Relaxed point defects in Bi2O3 (Pccn)

Each is one defect in a periodic cell, named by the atoms that it adds and removes. Nearby atoms may have rearranged, and its site needn't be the most stable one. Unless it was free, the lattice is the bulk crystal's, which may come from another functional.

One O vacancy (Bi32O47, charge +2), loosely relaxed in r2SCAN:
79
Lattice="0 0 -11.2043 10.2383 0 -5.6022 0 -12.6881 0" pbc="T T T"
O 9.601 -0.76 -15.819
O 7.14 -11.93 -14.965
Bi 9.997 -4.701 -14.971
Bi 7.809 -1.587 -14.988
O 6.446 -9.504 -14.096
O 8.862 -3.164 -13.896
O 4.508 -5.641 -13.057
Bi 5.336 -7.957 -13.004
O 9.576 -5.623 -13.037
O 8.229 -0.727 -13.027
Bi 7.448 -11.08 -12.939
Bi 2.835 -4.648 -12.278
O 5.667 -11.933 -12.184
Bi 7.842 -4.762 -12.198
Bi 9.978 -1.602 -12.229
Bi 4.888 -1.537 -12.232
O 1.937 -7.332 -12.08
O 7.041 -7.067 -12.136
O 6.37 -9.522 -11.29
O 3.889 -3.194 -11.124
O 8.938 -3.175 -11.096
O 4.476 -0.721 -10.267
O 9.588 -0.692 -10.276
Bi 5.301 -11.083 -10.174
Bi 7.419 -7.95 -10.175
O 3.193 -5.587 -10.218
O 8.248 -5.594 -10.197
Bi 0.037 -11.385 -10.068
Bi 2.52 -7.65 -10.07
Bi 10.013 -4.695 -9.481
O 7.039 -11.966 -9.373
O 5.653 -7.107 -9.365
Bi 4.986 -4.764 -9.387
Bi 2.801 -1.65 -9.37
Bi 7.868 -1.562 -9.43
O 1.845 -12.083 -9.314
O 0.71 -6.954 -9.315
O 1.285 -9.515 -8.643
O 6.354 -9.527 -8.494
O 3.934 -3.187 -8.295
O 9.024 -3.117 -8.308
O 9.686 -5.605 -7.471
O 8.289 -0.704 -7.455
Bi 2.314 -11.078 -7.427
Bi 7.46 -11.078 -7.4
Bi 0.244 -7.961 -7.426
O 4.566 -5.623 -7.426
O 3.223 -0.726 -7.436
Bi 5.347 -7.956 -7.336
Bi 9.961 -1.701 -6.676
O 0.571 -11.937 -6.596
O 1.98 -7.094 -6.592
O 7.125 -7.1 -6.58
Bi 7.905 -4.81 -6.628
Bi 2.818 -4.745 -6.627
Bi 4.955 -1.585 -6.594
O 5.752 -11.966 -6.535
O 1.284 -9.52 -5.728
O 6.429 -9.516 -5.689
O 3.852 -3.169 -5.494
O 8.903 -3.15 -5.521
O 3.212 -5.655 -4.676
O 8.323 -5.629 -4.666
Bi 0.177 -11.077 -4.622
Bi 5.377 -11.085 -4.571
Bi 2.379 -7.956 -4.62
Bi 7.498 -7.953 -4.573
O 4.546 -0.751 -4.594
Bi 2.78 -1.65 -3.877
O 1.898 -11.99 -3.778
O 5.759 -7.068 -3.771
O 0.653 -7.045 -3.779
Bi 4.928 -4.781 -3.829
O 1.281 -9.514 -2.849
O 3.769 -3.23 -2.706
Bi 2.404 -11.162 -1.887
Bi 0.157 -7.869 -1.885
O 3.109 -0.739 -1.87
O 0.621 -11.69 -0.876

One Bi vacancy (Bi31O48, charge -3), loosely relaxed in r2SCAN:
79
Lattice="0 0 -11.2043 10.2383 0 -5.6022 0 -12.6881 0" pbc="T T T"
O 9.614 -0.679 -15.878
Bi 10.043 -4.774 -15.082
Bi 7.943 -1.606 -15.061
O 7.006 -11.986 -14.979
O 6.366 -9.53 -14.111
O 9.01 -3.183 -13.951
Bi 7.486 -11.106 -13.054
O 4.451 -5.642 -13.056
O 9.632 -5.648 -13.115
O 8.319 -0.733 -13.063
Bi 5.325 -7.952 -12.992
O 3.129 -0.771 -12.89
Bi 7.937 -4.746 -12.27
O 5.787 -12 -12.177
O 7.056 -7.072 -12.183
O 1.88 -7.002 -12.207
Bi 2.749 -4.771 -12.169
Bi 4.925 -1.665 -12.238
Bi 10.072 -1.557 -12.241
O 6.411 -9.526 -11.324
O 1 -9.419 -11.349
O 8.999 -3.181 -11.168
O 3.955 -3.248 -11.109
Bi 2.294 -8.109 -10.271
O 8.338 -5.639 -10.314
Bi 5.371 -11.161 -10.2
Bi 7.49 -7.982 -10.22
O 3.192 -5.637 -10.224
O 4.712 -0.831 -10.197
O 9.675 -0.787 -10.223
Bi 7.86 -1.611 -9.479
O 7.163 -11.966 -9.375
O 0.675 -7.078 -9.4
O 5.789 -7.084 -9.372
Bi 4.898 -4.708 -9.413
Bi 10.019 -4.744 -9.419
Bi 2.833 -1.389 -9.356
O 2.565 -11.887 -9.321
O 6.493 -9.534 -8.495
O 1.715 -9.325 -8.374
O 8.839 -3.222 -8.367
O 3.896 -3.131 -8.287
O 4.468 -5.648 -7.453
Bi 2.478 -11.12 -7.365
Bi 0.299 -8.013 -7.438
Bi 5.351 -7.998 -7.429
O 9.588 -5.574 -7.438
O 8.074 -0.861 -7.411
Bi 7.509 -11.181 -7.343
O 3.129 -0.837 -7.248
O 0.655 -11.962 -6.57
O 5.675 -11.978 -6.575
O 7.029 -7.069 -6.555
Bi 2.766 -4.751 -6.613
Bi 7.87 -4.686 -6.622
Bi 9.973 -1.422 -6.636
O 1.854 -6.973 -6.469
Bi 4.92 -1.663 -6.54
O 6.34 -9.516 -5.698
O 1.148 -9.428 -5.64
O 3.863 -3.225 -5.465
O 8.963 -3.181 -5.529
O 8.296 -5.639 -4.67
Bi 5.267 -11.112 -4.594
Bi 7.442 -7.965 -4.603
O 3.151 -5.606 -4.627
Bi 0.298 -11.141 -4.519
Bi 2.271 -7.929 -4.543
O 4.547 -0.759 -4.547
O 2.146 -11.85 -3.784
Bi 4.861 -4.706 -3.797
O 5.732 -7.068 -3.748
O 0.562 -7.033 -3.73
Bi 2.737 -1.447 -3.714
O 1.255 -9.465 -2.861
O 3.809 -3.151 -2.69
O 0.119 -11.946 -1.694
Bi 0.136 -7.926 -1.726
Bi 1.947 -11.01 -1.495

One Bi vacancy (Bi31O48, charge -2, atomic moments summing to 0.9 μB), loosely relaxed in r2SCAN:
79
Lattice="0 0 -11.2043 10.2383 0 -5.6022 0 -12.6881 0" pbc="T T T"
O 9.629 -0.702 -15.872
Bi 10.034 -4.771 -15.081
Bi 7.942 -1.604 -15.056
O 7.018 -11.987 -14.969
O 6.377 -9.527 -14.105
O 9.001 -3.192 -13.944
O 9.623 -5.671 -13.123
O 8.318 -0.735 -13.06
Bi 7.487 -11.112 -13.044
Bi 5.313 -7.954 -13.003
O 4.454 -5.633 -13.046
O 3.128 -0.75 -12.898
Bi 7.933 -4.76 -12.274
O 5.778 -12.002 -12.18
O 7.039 -7.082 -12.173
O 1.876 -6.987 -12.209
Bi 2.75 -4.747 -12.18
Bi 4.922 -1.659 -12.248
Bi 10.066 -1.577 -12.248
O 1.033 -9.412 -11.363
O 6.379 -9.53 -11.315
O 9.009 -3.202 -11.166
O 3.916 -3.217 -11.092
Bi 2.312 -8.066 -10.284
O 8.325 -5.65 -10.311
Bi 5.362 -11.169 -10.202
Bi 7.46 -7.977 -10.213
O 3.187 -5.641 -10.232
O 4.734 -0.827 -10.198
O 9.671 -0.781 -10.24
Bi 7.86 -1.611 -9.482
O 7.152 -11.964 -9.378
O 0.679 -7.077 -9.413
O 5.758 -7.089 -9.358
Bi 4.893 -4.719 -9.405
Bi 10.004 -4.742 -9.425
O 2.67 -11.846 -9.328
Bi 2.871 -1.399 -9.348
O 6.426 -9.563 -8.493
O 1.819 -9.277 -8.365
O 8.847 -3.219 -8.364
O 3.893 -3.113 -8.292
Bi 0.323 -8.012 -7.45
O 9.569 -5.601 -7.451
Bi 5.338 -7.996 -7.406
O 4.453 -5.636 -7.45
O 8.066 -0.86 -7.413
Bi 7.498 -11.185 -7.345
Bi 2.509 -11.114 -7.339
O 3.144 -0.809 -7.248
O 0.674 -11.959 -6.592
O 5.677 -11.98 -6.556
O 7.04 -7.084 -6.561
Bi 2.753 -4.745 -6.592
Bi 7.859 -4.706 -6.619
Bi 9.96 -1.451 -6.637
O 1.845 -6.957 -6.455
Bi 4.929 -1.649 -6.519
O 6.354 -9.522 -5.692
O 1.173 -9.438 -5.653
O 3.859 -3.217 -5.456
O 8.957 -3.191 -5.537
O 8.29 -5.641 -4.67
Bi 5.283 -11.101 -4.574
Bi 7.446 -7.966 -4.594
O 3.153 -5.608 -4.619
Bi 0.284 -11.145 -4.546
Bi 2.278 -7.93 -4.548
O 4.544 -0.755 -4.533
O 2.128 -11.85 -3.78
O 5.727 -7.067 -3.753
Bi 4.863 -4.706 -3.792
O 0.563 -7.04 -3.728
Bi 2.734 -1.458 -3.718
O 1.242 -9.47 -2.872
O 3.795 -3.153 -2.678
O 0.101 -11.952 -1.703
Bi 0.145 -7.914 -1.745
Bi 1.939 -11.043 -1.546

One interstitial O atom (Bi32O49, charge -2), loosely relaxed in r2SCAN:
81
Lattice="0 0 -11.2043 10.2383 0 -5.6022 0 -12.6881 0" pbc="T T T"
O 9.628 -0.757 -15.859
O 7.103 -11.969 -14.975
Bi 10.026 -4.813 -14.981
Bi 7.884 -1.572 -14.992
O 6.385 -9.487 -14.083
O 8.948 -3.189 -13.912
Bi 5.271 -7.923 -13.009
O 4.519 -5.574 -13.003
O 9.599 -5.627 -13.019
O 8.312 -0.736 -13.035
Bi 7.41 -11.009 -12.85
O 1.936 -7.077 -12.183
O 7.016 -7.094 -12.186
Bi 7.876 -4.766 -12.207
Bi 2.745 -4.745 -12.224
Bi 4.88 -1.609 -12.178
Bi 10.022 -1.608 -12.207
O 5.615 -12 -12.087
O 8.955 -9.54 -11.486
O 1.177 -9.492 -11.29
O 6.124 -9.516 -11.302
O 8.939 -3.181 -11.107
O 3.74 -3.149 -11.103
Bi 7.492 -8.126 -10.297
O 8.317 -5.65 -10.265
O 9.582 -0.723 -10.267
Bi 0.205 -11.125 -10.174
Bi 2.271 -7.95 -10.182
O 3.128 -5.623 -10.246
O 4.492 -0.807 -10.162
Bi 5.217 -11.163 -10.13
O 1.963 -12.006 -9.396
O 7.02 -11.992 -9.389
O 0.552 -7.092 -9.374
O 5.622 -7.098 -9.351
Bi 4.916 -4.89 -9.402
Bi 10.027 -4.759 -9.445
Bi 2.755 -1.706 -9.386
Bi 7.874 -1.617 -9.444
O 1.269 -9.578 -8.474
O 6.359 -9.574 -8.508
O 3.846 -3.241 -8.291
O 8.947 -3.19 -8.33
O 9.641 -5.616 -7.457
O 8.266 -0.757 -7.457
Bi 2.394 -11.146 -7.408
Bi 7.465 -11.114 -7.422
Bi 5.333 -7.958 -7.409
O 4.516 -5.642 -7.396
O 3.15 -0.799 -7.401
Bi 0.253 -8.068 -7.23
O 0.651 -11.977 -6.579
O 5.732 -11.984 -6.591
O 7.075 -7.093 -6.56
Bi 2.782 -4.771 -6.575
Bi 7.903 -4.758 -6.626
Bi 4.919 -1.635 -6.623
Bi 10.006 -1.617 -6.634
O 2.052 -7.065 -6.483
O 6.498 -9.572 -5.693
O 1.533 -9.544 -5.698
O 3.912 -3.219 -5.499
O 8.955 -3.186 -5.534
Bi 0.167 -10.94 -4.694
Bi 5.391 -11.11 -4.589
Bi 7.461 -7.937 -4.567
O 3.179 -5.571 -4.563
O 8.283 -5.62 -4.648
O 4.55 -0.759 -4.641
Bi 2.451 -7.902 -4.525
O 2.053 -11.96 -3.758
O 0.654 -7.063 -3.777
O 5.699 -7.056 -3.796
Bi 4.912 -4.673 -3.782
Bi 2.756 -1.49 -3.806
O 1.312 -9.483 -2.905
O 3.816 -3.138 -2.69
Bi 2.339 -11.107 -1.815
Bi 0.207 -7.95 -1.814
O 3.155 -0.731 -1.799
O 0.595 -11.968 -0.965

One interstitial O atom (Bi32O49, charge -1, atomic moments summing to 0.9 μB), loosely relaxed in r2SCAN:
81
Lattice="0 0 -11.2043 10.2383 0 -5.6022 0 -12.6881 0" pbc="T T T"
O 9.641 -0.755 -15.832
Bi 10 -4.805 -14.963
Bi 7.905 -1.572 -14.963
O 7.1 -11.941 -14.941
O 6.341 -9.497 -14.072
O 8.951 -3.188 -13.885
Bi 5.212 -7.911 -13.012
O 9.551 -5.668 -13.02
O 4.461 -5.598 -13.031
O 8.355 -0.701 -13.02
Bi 7.357 -10.999 -12.874
O 1.908 -7.078 -12.163
Bi 2.719 -4.751 -12.207
Bi 7.855 -4.757 -12.185
Bi 4.864 -1.603 -12.204
Bi 10.047 -1.62 -12.187
O 5.576 -11.992 -12.086
O 8.949 -9.545 -12.119
O 6.91 -7.035 -12.142
O 1.193 -9.512 -11.28
O 6.136 -9.52 -11.292
O 3.766 -3.167 -11.107
O 8.947 -3.186 -11.088
Bi 7.428 -8.059 -10.295
Bi 2.291 -7.967 -10.185
O 8.29 -5.656 -10.247
O 3.144 -5.634 -10.241
O 4.492 -0.8 -10.193
O 9.62 -0.723 -10.244
Bi 5.229 -11.165 -10.113
Bi 0.207 -11.132 -10.141
O 1.98 -12 -9.383
O 7.04 -11.982 -9.376
Bi 4.922 -4.838 -9.429
Bi 10.013 -4.767 -9.429
Bi 2.771 -1.693 -9.385
Bi 7.892 -1.607 -9.427
O 0.564 -7.121 -9.336
O 5.723 -7.097 -9.342
O 1.321 -9.566 -8.469
O 6.398 -9.552 -8.496
O 3.886 -3.222 -8.302
O 8.948 -3.19 -8.308
Bi 2.451 -11.152 -7.409
Bi 7.484 -11.106 -7.407
Bi 5.359 -7.958 -7.388
O 4.542 -5.64 -7.434
O 9.628 -5.623 -7.442
O 3.207 -0.777 -7.427
O 8.279 -0.749 -7.442
Bi 0.309 -8.066 -7.266
O 5.755 -11.983 -6.566
Bi 2.805 -4.777 -6.604
Bi 7.893 -4.755 -6.612
Bi 4.947 -1.627 -6.605
Bi 10.01 -1.621 -6.611
O 0.756 -12.032 -6.538
O 2.099 -7.077 -6.489
O 7.087 -7.089 -6.533
O 6.472 -9.553 -5.68
O 1.527 -9.546 -5.688
O 3.898 -3.209 -5.506
O 8.946 -3.184 -5.501
Bi 0.235 -11.008 -4.691
Bi 5.372 -11.097 -4.586
O 3.178 -5.578 -4.594
O 8.267 -5.623 -4.63
O 4.527 -0.743 -4.638
Bi 2.44 -7.9 -4.513
Bi 7.457 -7.931 -4.54
O 0.632 -7.077 -3.773
O 5.684 -7.064 -3.782
Bi 4.896 -4.68 -3.785
Bi 2.746 -1.534 -3.823
O 1.944 -11.966 -3.738
O 1.27 -9.507 -2.892
O 3.781 -3.154 -2.698
Bi 2.306 -11.102 -1.785
Bi 0.183 -7.955 -1.805
O 3.134 -0.731 -1.832
O 0.577 -11.973 -0.932

One interstitial Bi atom (Bi33O48, charge +5), relaxed in r2SCAN:
81
Lattice="0 0 -11.2043 10.2383 0 -5.6022 0 -12.6881 0" pbc="T T T"
O 9.873 -0.775 -15.77
Bi 8.028 -1.617 -15.125
O 6.951 -12.036 -14.996
Bi 10.062 -4.729 -14.921
O 6.294 -9.567 -14.168
O 8.939 -3.138 -13.813
Bi 4.932 -1.594 -13.31
O 8.438 -0.542 -13.277
O 4.446 -5.66 -13.24
Bi 7.443 -11.126 -13.071
Bi 5.232 -7.937 -13.131
O 9.573 -5.609 -12.953
Bi 7.715 -4.922 -12.254
O 6.969 -7.068 -12.205
Bi 2.896 -4.806 -12.165
Bi 9.896 -1.561 -12.232
O 5.822 -12.177 -12.091
O 2.001 -6.989 -12.102
O 4.624 -3.11 -11.657
O 6.374 -9.589 -11.345
O 1.38 -9.502 -11.28
O 8.206 -2.46 -11.092
Bi 7.504 -8.089 -10.297
O 3.436 -5.633 -10.256
O 8.207 -5.587 -10.258
Bi 5.424 -11.177 -10.208
Bi 0.242 -11.021 -10.187
Bi 2.378 -7.935 -10.116
O 4.037 -0.606 -10.141
Bi 5.424 -2.131 -10.027
O 10.047 -0.724 -10.014
Bi 10.062 -4.966 -9.439
O 7.1 -12.346 -9.27
O 5.767 -7.318 -9.34
O 0.631 -7.029 -9.341
Bi 5.217 -5.225 -9.254
O 1.9 -11.923 -9.195
Bi 8.353 -1.478 -9.222
Bi 2.361 -1.354 -9.048
O 4.107 -2.985 -8.638
O 6.606 -9.678 -8.545
O 1.23 -9.506 -8.493
O 8.982 -3.244 -8.348
Bi 0.122 -7.929 -7.415
O 4.494 -5.81 -7.378
O 9.696 -5.606 -7.439
Bi 7.523 -11.176 -7.256
Bi 5.493 -8.209 -7.292
Bi 2.238 -10.953 -7.211
O 8.48 -0.808 -7.225
O 3.036 -0.753 -7.127
Bi 2.685 -4.902 -6.74
O 5.707 -11.987 -6.586
O 1.875 -7.092 -6.582
O 7.15 -7.126 -6.568
O 0.504 -11.924 -6.495
Bi 7.984 -4.73 -6.538
Bi 4.899 -1.613 -6.529
O 6.586 -9.613 -5.731
O 1.158 -9.458 -5.692
O 3.773 -3.272 -5.706
O 9.165 -3.213 -5.467
O 2.982 -5.618 -4.731
Bi 5.306 -11.045 -4.621
Bi 2.313 -7.926 -4.602
Bi 7.524 -7.9 -4.556
O 8.341 -5.619 -4.584
Bi 0.186 -11 -4.507
O 4.48 -0.817 -4.529
Bi 2.466 -1.429 -4.088
Bi 4.758 -4.728 -4.02
O 2.038 -11.821 -3.887
O 5.689 -7.11 -3.885
O 0.553 -7.106 -3.735
O 3.619 -3.165 -2.959
O 1.295 -9.504 -2.861
O 3.014 -0.756 -2.059
Bi 2.425 -11.093 -1.819
Bi 0.271 -7.953 -1.683
O 0.727 -11.984 -0.923
Bi 0.093 -1.601 -0.879

One interstitial Bi atom (Bi33O48, charge +3), loosely relaxed in r2SCAN:
81
Lattice="0 0 -11.2043 10.2383 0 -5.6022 0 -12.6881 0" pbc="T T T"
O 9.744 -0.683 -15.933
Bi 8.071 -1.637 -15.088
O 7.115 -12.026 -15.01
O 6.53 -9.594 -14.143
O 9.376 -3.11 -14.054
Bi 5.261 -8.205 -13.167
O 10.064 -5.505 -13.173
O 8.418 -0.784 -13.102
Bi 7.515 -11.277 -12.997
O 4.648 -5.612 -12.945
Bi 8.359 -4.468 -12.602
Bi 2.78 -4.804 -12.291
O 5.747 -12.124 -12.154
Bi 10.235 -1.451 -12.218
O 6.803 -7.162 -12.097
O 2 -7.088 -12.134
Bi 4.803 -1.69 -12.138
O 6.312 -9.634 -11.359
O 1.362 -9.545 -11.28
O 9.141 -3.105 -11.213
Bi 5.926 -5.57 -10.976
O 3.538 -3.129 -11.028
O 8.34 -5.646 -10.545
O 3.644 -5.719 -10.377
Bi 5.26 -11.264 -10.228
Bi 0.182 -11.05 -10.234
Bi 7.537 -8.33 -10.214
Bi 2.457 -8.037 -10.187
O 4.399 -0.771 -10.179
O 9.687 -0.71 -10.228
Bi 0.118 -4.761 -9.645
Bi 7.927 -1.633 -9.512
Bi 2.427 -1.315 -9.479
O 7.045 -11.994 -9.38
O 5.989 -7.082 -9.432
O 0.788 -7.05 -9.391
Bi 9.962 -4.852 -9.414
O 1.92 -11.828 -9.319
Bi 4.146 -4.204 -8.887
O 6.561 -9.463 -8.514
O 1.387 -9.418 -8.453
O 2.256 -3.558 -8.415
O 8.893 -3.222 -8.381
O 3.089 -0.792 -7.471
O 8.262 -0.763 -7.506
Bi 7.505 -11.207 -7.42
Bi 5.422 -7.982 -7.379
Bi 0.253 -7.875 -7.418
O 9.573 -5.642 -7.422
Bi 2.308 -10.978 -7.278
O 4.034 -5.591 -7.285
Bi 10.071 -1.559 -6.751
O 5.723 -11.963 -6.563
O 0.519 -11.854 -6.583
O 7.032 -6.959 -6.538
Bi 7.912 -4.679 -6.547
Bi 4.855 -1.5 -6.537
O 1.887 -7.074 -6.376
Bi 2.351 -4.819 -6.235
O 1.249 -9.529 -5.662
O 6.342 -9.428 -5.746
O 9.111 -3.124 -5.571
O 3.805 -3.185 -5.509
Bi 5.391 -11.063 -4.581
Bi 7.511 -7.866 -4.627
O 8.405 -5.569 -4.6
O 4.458 -0.685 -4.628
Bi 0.171 -11.082 -4.527
Bi 2.281 -8.012 -4.445
O 3.064 -5.657 -4.277
O 1.926 -11.971 -3.777
O 5.752 -7.101 -3.764
Bi 4.889 -4.757 -3.85
Bi 2.75 -1.632 -3.788
O 0.518 -7.138 -3.681
O 1.206 -9.538 -2.851
O 3.825 -3.23 -2.662
Bi 2.347 -11.099 -1.816
O 3.146 -0.747 -1.826
Bi 0.202 -7.931 -1.679
O 0.593 -11.923 -0.988

One interstitial Bi atom (Bi33O48, charge +4, atomic moments summing to 0.9 μB), loosely relaxed in r2SCAN:
81
Lattice="0 0 -11.2043 10.2383 0 -5.6022 0 -12.6881 0" pbc="T T T"
O 9.647 -0.697 -15.661
Bi 7.912 -1.71 -15.091
Bi 10.102 -4.735 -14.998
O 6.828 -12.132 -14.902
O 6.369 -9.62 -14.089
O 8.962 -3.182 -13.87
Bi 4.705 -1.712 -13.471
O 4.511 -5.642 -13.222
Bi 7.298 -11.282 -12.966
Bi 5.379 -7.857 -13.039
O 9.721 -5.589 -13.002
O 8.057 -0.826 -12.968
Bi 9.938 -1.492 -12.26
O 7.129 -7.047 -12.167
Bi 2.932 -4.691 -12.206
Bi 8.006 -4.685 -12.157
O 2.113 -7.062 -12.094
O 5.588 -12.065 -12.012
O 4.378 -3 -11.649
O 6.63 -9.627 -11.321
O 1.56 -9.597 -11.214
O 9.153 -3.167 -11.053
Bi 5.491 -1.515 -10.405
Bi 0.209 -10.976 -10.16
Bi 5.243 -10.822 -10.163
Bi 7.64 -7.905 -10.248
O 8.407 -5.614 -10.168
O 3.417 -5.462 -10.235
O 9.698 -0.702 -10.187
O 3.831 -0.279 -10.212
Bi 2.442 -7.92 -10.112
O 0.65 -7.055 -9.393
O 5.855 -7.129 -9.375
Bi 5.24 -4.967 -9.374
O 6.566 -12.242 -9.247
Bi 8.339 -1.925 -9.169
Bi 2.447 -1.383 -9.079
O 1.637 -12.05 -9.014
O 4.532 -2.536 -8.73
O 6.456 -9.596 -8.538
O 1.26 -9.502 -8.48
O 9.692 -3.185 -8.205
O 4.574 -5.641 -7.492
Bi 7.37 -11.296 -7.412
Bi 5.465 -8.048 -7.361
Bi 0.128 -7.907 -7.443
O 9.848 -5.697 -7.412
O 8.543 -0.804 -7.312
Bi 2.102 -10.988 -7.147
O 2.985 -0.8 -7.1
Bi 2.698 -4.99 -6.744
O 1.939 -7.196 -6.605
O 7.188 -7.111 -6.585
Bi 8.111 -4.804 -6.618
O 5.614 -12.015 -6.481
O 0.243 -11.799 -6.513
Bi 4.878 -1.628 -6.528
O 3.776 -3.339 -5.78
O 6.508 -9.586 -5.721
O 1.018 -9.477 -5.641
O 9.044 -3.189 -5.432
O 3.125 -5.786 -4.798
O 8.395 -5.667 -4.662
Bi 5.299 -10.996 -4.584
Bi 2.337 -8.092 -4.607
Bi 7.573 -7.943 -4.616
Bi 0.002 -11.04 -4.463
O 4.277 -0.829 -4.507
Bi 2.254 -1.435 -4.193
Bi 4.821 -4.815 -4.044
O 1.849 -11.92 -3.932
O 5.785 -7.135 -3.832
Bi 0.073 -4.966 -3.822
O 0.68 -7.192 -3.687
O 3.519 -3.3 -3.079
O 1.312 -9.595 -2.84
O 2.756 -0.916 -2.128
Bi 2.385 -11.189 -1.813
Bi 0.358 -7.975 -1.654
O 0.666 -11.959 -0.864
Bi 0.051 -1.568 -0.778

One interstitial Bi atom (Bi33O48, charge +2, atomic moments summing to 0.6 μB), loosely relaxed in r2SCAN:
81
Lattice="0 0 -11.2043 10.2383 0 -5.6022 0 -12.6881 0" pbc="T T T"
O 9.737 -0.681 -15.934
O 8.418 -5.562 -15.788
Bi 8.073 -1.648 -15.074
O 7.128 -12.028 -14.994
O 6.545 -9.596 -14.134
O 9.373 -3.113 -14.045
O 10.132 -5.494 -13.168
Bi 5.29 -8.196 -13.138
O 8.439 -0.779 -13.097
Bi 7.534 -11.268 -12.989
O 4.588 -5.633 -12.973
Bi 8.347 -4.504 -12.579
Bi 2.727 -4.799 -12.306
O 5.765 -12.108 -12.151
O 6.868 -7.124 -12.152
O 1.974 -7.095 -12.149
Bi 4.796 -1.706 -12.124
O 6.333 -9.6 -11.348
O 1.35 -9.548 -11.283
O 9.164 -3.125 -11.204
Bi 5.866 -5.533 -11.034
O 3.483 -3.114 -11.045
O 8.359 -5.677 -10.536
O 3.541 -5.699 -10.391
Bi 5.281 -11.24 -10.23
Bi 0.168 -11.052 -10.237
Bi 7.547 -8.255 -10.204
Bi 2.449 -8.029 -10.199
O 4.392 -0.759 -10.174
O 9.698 -0.716 -10.238
Bi 0.133 -4.755 -9.631
Bi 7.927 -1.66 -9.536
Bi 2.428 -1.31 -9.474
O 7.048 -12.004 -9.388
O 0.768 -7.059 -9.411
O 5.998 -7.051 -9.371
Bi 9.964 -4.86 -9.408
O 1.91 -11.818 -9.323
Bi 4.14 -4.219 -8.903
O 6.571 -9.475 -8.514
O 1.373 -9.405 -8.451
O 2.264 -3.527 -8.399
O 8.882 -3.238 -8.382
O 3.097 -0.781 -7.468
O 8.257 -0.775 -7.518
Bi 7.521 -11.205 -7.429
Bi 5.431 -7.986 -7.383
Bi 0.236 -7.85 -7.422
O 9.562 -5.657 -7.415
Bi 2.309 -10.96 -7.284
O 4.017 -5.598 -7.291
Bi 10.06 -1.561 -6.752
O 5.745 -11.968 -6.556
O 0.536 -11.866 -6.582
Bi 0.011 -1.47 -6.615
O 7.026 -6.957 -6.498
Bi 7.905 -4.692 -6.532
Bi 4.863 -1.502 -6.545
O 1.875 -7.076 -6.363
Bi 2.342 -4.818 -6.231
O 1.257 -9.539 -5.662
O 6.408 -9.452 -5.739
O 9.097 -3.118 -5.569
O 3.816 -3.189 -5.514
Bi 5.416 -11.055 -4.58
Bi 7.526 -7.867 -4.605
O 4.464 -0.687 -4.629
Bi 0.169 -11.091 -4.536
Bi 2.288 -8.023 -4.443
O 3.068 -5.668 -4.291
O 1.928 -11.97 -3.787
O 5.752 -7.112 -3.762
Bi 4.885 -4.761 -3.848
Bi 2.749 -1.629 -3.792
O 0.522 -7.15 -3.68
O 1.207 -9.549 -2.853
O 3.819 -3.233 -2.666
Bi 2.349 -11.116 -1.817
O 3.118 -0.747 -1.831
Bi 0.186 -7.952 -1.687
O 0.582 -11.924 -0.992

O in place of one Bi atom (Bi31O49, charge +1), loosely relaxed in r2SCAN:
80
Lattice="0 0 -11.2043 10.2383 0 -5.6022 0 -12.6881 0" pbc="T T T"
O 9.481 -0.678 -15.864
Bi 9.983 -4.687 -15.062
Bi 7.795 -1.578 -15.056
O 6.952 -11.995 -14.928
O 6.368 -9.522 -14.083
O 8.921 -3.15 -13.929
O 9.584 -5.655 -13.119
Bi 7.44 -11.129 -13.003
Bi 5.33 -7.972 -12.957
O 4.519 -5.579 -13.002
O 8.134 -0.785 -13.013
Bi 9.947 -1.611 -12.323
O 7.066 -7.08 -12.151
Bi 7.879 -4.784 -12.247
Bi 2.812 -4.634 -12.225
Bi 4.908 -1.462 -12.211
O 5.662 -11.917 -12.128
O 1.928 -7.105 -12.098
O 6.383 -9.502 -11.268
O 9.028 -3.221 -11.153
O 3.862 -3.119 -11.094
O 2.063 -10.338 -11.042
O 9.604 -0.735 -10.29
O 1.286 -11.094 -10.193
Bi 7.461 -7.944 -10.169
O 3.221 -5.597 -10.206
O 8.261 -5.612 -10.248
O 4.549 -0.731 -10.204
Bi 5.374 -11.061 -10.096
Bi 2.562 -7.716 -10.12
Bi 9.994 -4.708 -9.468
O 7.152 -11.972 -9.36
O 0.732 -7.023 -9.392
Bi 2.84 -1.677 -9.394
Bi 7.853 -1.611 -9.444
O 2.094 -11.823 -9.311
O 5.692 -7.116 -9.331
Bi 4.981 -4.81 -9.309
O 6.503 -9.548 -8.451
O 1.857 -9.182 -8.311
O 3.853 -3.206 -8.29
O 8.927 -3.2 -8.349
Bi 0.28 -7.934 -7.457
O 9.633 -5.646 -7.453
O 3.166 -0.697 -7.467
O 4.469 -5.653 -7.384
O 8.062 -0.875 -7.395
Bi 7.536 -11.213 -7.315
Bi 5.391 -8.066 -7.319
Bi 2.3 -10.94 -7.137
O 0.428 -11.846 -6.652
Bi 7.874 -4.776 -6.623
Bi 2.738 -4.745 -6.569
Bi 4.914 -1.516 -6.606
Bi 9.921 -1.518 -6.568
O 5.682 -11.949 -6.538
O 7.106 -7.118 -6.545
O 1.771 -6.921 -6.385
O 6.38 -9.51 -5.651
O 1.229 -9.516 -5.637
O 8.92 -3.235 -5.513
O 3.77 -3.1 -5.475
O 8.282 -5.652 -4.657
Bi 0.04 -11.212 -4.625
Bi 5.269 -11.058 -4.563
Bi 2.334 -7.947 -4.55
O 3.178 -5.593 -4.595
O 4.49 -0.717 -4.611
Bi 7.471 -7.948 -4.538
O 1.987 -11.9 -4.046
Bi 2.768 -1.704 -3.928
Bi 4.928 -4.778 -3.777
O 0.58 -7.122 -3.708
O 5.729 -7.049 -3.723
O 1.493 -9.422 -2.717
O 3.779 -3.156 -2.678
Bi 2.029 -11.342 -1.967
O 3.085 -0.645 -1.856
O 0.123 -11.997 -1.777
Bi 0.162 -7.811 -1.753
